Relaxed surfaces of RbKNa2Bi2Si2C2O13 (P-1)

Miller indices refer to the conventional cell with roughly a = 5.3 Å, b = 5.3 Å, c = 26.2 Å, alpha = 90.0°, beta = 90.0°, gamma = 60.3°. A slab's termination, or an adsorbate's site, needn't be the most stable one. Unless it was free, the lattice is the bulk crystal's, which may come from another functional.

A (001) slab (4 Bi, 4 C, 2 K, 4 Na, 26 O, 2 Rb and 4 Si atoms), relaxed in r2SCAN+rVV10:
46
Lattice="5.1434 0 0 -2.4887 4.6968 0 0 0 40.6898" pbc="T T F"
Rb 1.374 3.9 8.025
O -0.127 1.632 8.806
O 2.786 1.679 8.947
C 3.931 2.273 8.968
O -1.196 3.571 9.056
Bi 1.445 0.608 10.659
O 3.461 0.006 11.269
O 1.218 2.202 12.348
O -1.835 3.895 12.284
Si 1.686 3.753 12.368
Na 1.609 0.581 13.873
Na -0.765 2.335 13.877
O 1.229 4.369 13.875
O 1.221 2.201 15.398
Si 1.688 3.752 15.382
O -1.834 3.895 15.467
O 3.462 0.003 16.482
Bi 1.448 0.613 17.087
O 2.774 1.724 18.801
C -1.222 2.317 18.794
O -1.2 3.618 18.755
O -0.137 1.663 18.897
K 1.375 3.927 19.59
K 1.317 0.831 21.1
O 2.828 3.095 21.792
O 3.891 1.141 21.934
C -1.23 2.442 21.895
O -0.083 3.035 21.889
Bi 1.244 4.146 23.603
O 1.718 0.059 24.208
O 4.525 0.864 25.223
Si 1.003 1.007 25.308
O 1.471 2.558 25.292
O 1.462 0.39 26.815
Na 3.457 2.424 26.813
Na 1.083 4.178 26.817
Si 1.005 1.006 28.322
O 1.473 2.557 28.342
O 4.527 0.863 28.405
O 1.719 0.055 29.421
Bi 1.246 4.15 30.03
O 3.887 1.188 31.634
C -1.24 2.485 31.721
O -0.095 3.08 31.743
O 2.818 3.127 31.884
Rb 1.318 0.858 32.665

A (001) slab (4 Bi, 4 C, 2 K, 4 Na, 26 O, 2 Rb and 4 Si atoms), relaxed in r2SCAN+rVV10:
46
Lattice="5.1434 0 0 -2.4887 4.6968 0 0 0 40.6789" pbc="T T F"
K 1.276 0.825 8.135
O 2.782 3.097 8.634
O 3.849 1.149 8.817
C -1.277 2.45 8.764
O -0.129 3.04 8.753
Bi 1.21 4.133 10.44
O 1.671 0.074 11.018
O 4.488 0.852 12.075
Si 0.966 0.998 12.146
O 1.43 2.55 12.141
O 1.441 0.367 13.641
Na 3.434 2.398 13.658
Na 1.063 4.155 13.672
Si 0.998 0.969 15.16
O 1.471 2.518 15.192
O 4.52 0.828 15.258
O -0.768 4.693 16.233
Bi 1.239 4.113 16.872
O 3.887 1.129 18.521
C -1.239 2.427 18.584
O -0.095 3.026 18.598
O 2.817 3.074 18.712
Rb 1.311 0.816 19.587
Rb 1.362 3.912 21.092
O -0.144 1.654 21.967
O 2.768 1.702 22.081
C 3.912 2.3 22.095
O -1.214 3.599 22.158
Bi 1.434 0.614 23.807
O 3.441 0.035 24.446
O -1.847 3.9 25.421
O 1.202 2.209 25.487
Si 1.675 3.759 25.519
Na 1.61 0.572 27.007
Na -0.761 2.329 27.021
O 1.232 4.361 27.037
O 1.243 2.178 28.538
Si 1.707 3.73 28.533
O -1.815 3.875 28.604
O 1.002 4.654 29.66
Bi 1.463 0.595 30.239
O 2.802 1.687 31.926
C -1.194 2.278 31.915
O -1.176 3.579 31.862
O -0.109 1.63 32.045
K 1.397 3.903 32.544

A (001) slab (8 Bi, 8 C, 4 K, 8 Na, 52 O, 4 Rb and 8 Si atoms), relaxed in r2SCAN+rVV10 with the first 48 atoms held:
92
Lattice="5.1434 0 0 -2.4887 4.6968 0 0 0 66.9846" pbc="T T F"
K 1.378 3.924 19.587
K 1.313 0.835 21.103
O 2.825 3.103 21.793
O 3.885 1.145 21.929
C -1.235 2.447 21.895
O -0.085 3.038 21.889
Bi 1.237 4.156 23.602
O 1.703 0.077 24.192
O 4.516 0.878 25.226
Si 0.996 1.019 25.302
O 1.463 2.57 25.296
O 1.462 0.392 26.803
Na 3.456 2.432 26.811
Na 1.085 4.188 26.822
Si 1.014 1.004 28.315
O 1.49 2.553 28.34
O 4.534 0.868 28.406
O 1.729 0.036 29.398
Bi 1.254 4.148 30.024
O 3.903 1.16 31.675
C -1.223 2.459 31.736
O -0.079 3.057 31.749
O 2.833 3.106 31.863
Rb 1.328 0.846 32.74
Rb 1.382 3.943 34.245
O -0.124 1.684 35.121
O 2.788 1.733 35.235
C -1.21 2.33 35.249
O -1.194 3.63 35.31
Bi 1.455 0.641 36.961
O 3.47 0.057 37.587
O 1.22 2.237 38.645
O -1.825 3.922 38.579
Si 1.696 3.786 38.67
Na 1.624 0.602 40.163
Na -0.746 2.358 40.174
O 1.248 4.398 40.182
O 1.246 2.219 41.689
Si 1.714 3.771 41.683
O -1.806 3.912 41.759
O 3.496 0.016 42.793
Bi 1.473 0.633 43.383
O 2.795 1.752 45.095
C -1.199 2.342 45.09
O -1.175 3.644 45.056
O -0.115 1.687 45.192
K 1.396 3.955 45.882
K 1.332 0.866 47.398
Rb 1.374 3.9 8.025
O -0.127 1.632 8.806
O 2.786 1.679 8.947
C 3.931 2.273 8.968
O -1.196 3.571 9.056
Bi 1.445 0.608 10.659
O 3.461 0.006 11.269
O 1.218 2.202 12.348
O -1.835 3.895 12.284
Si 1.686 3.753 12.368
Na 1.609 0.581 13.873
Na -0.765 2.335 13.877
O 1.229 4.369 13.875
O 1.221 2.201 15.398
Si 1.688 3.752 15.382
O -1.834 3.895 15.467
O 3.462 0.003 16.482
Bi 1.448 0.613 17.087
O 2.774 1.724 18.801
C -1.222 2.317 18.794
O -1.2 3.618 18.755
O -0.137 1.663 18.897
O 2.846 3.126 48.087
O 3.909 1.172 48.229
C -1.212 2.473 48.19
O -0.064 3.066 48.184
Bi 1.262 4.176 49.898
O 1.736 0.09 50.503
O 4.543 0.894 51.518
Si 1.022 1.037 51.603
O 1.489 2.589 51.587
O 1.48 0.421 53.109
Na 3.475 2.455 53.108
Na 1.101 4.209 53.112
Si 1.023 1.037 54.617
O 1.491 2.588 54.637
O 4.545 0.894 54.7
O 1.738 0.086 55.716
Bi 1.265 4.181 56.325
O 3.906 1.219 57.929
C -1.222 2.516 58.016
O -0.076 3.111 58.038
O 2.837 3.158 58.178
Rb 1.336 0.889 58.96
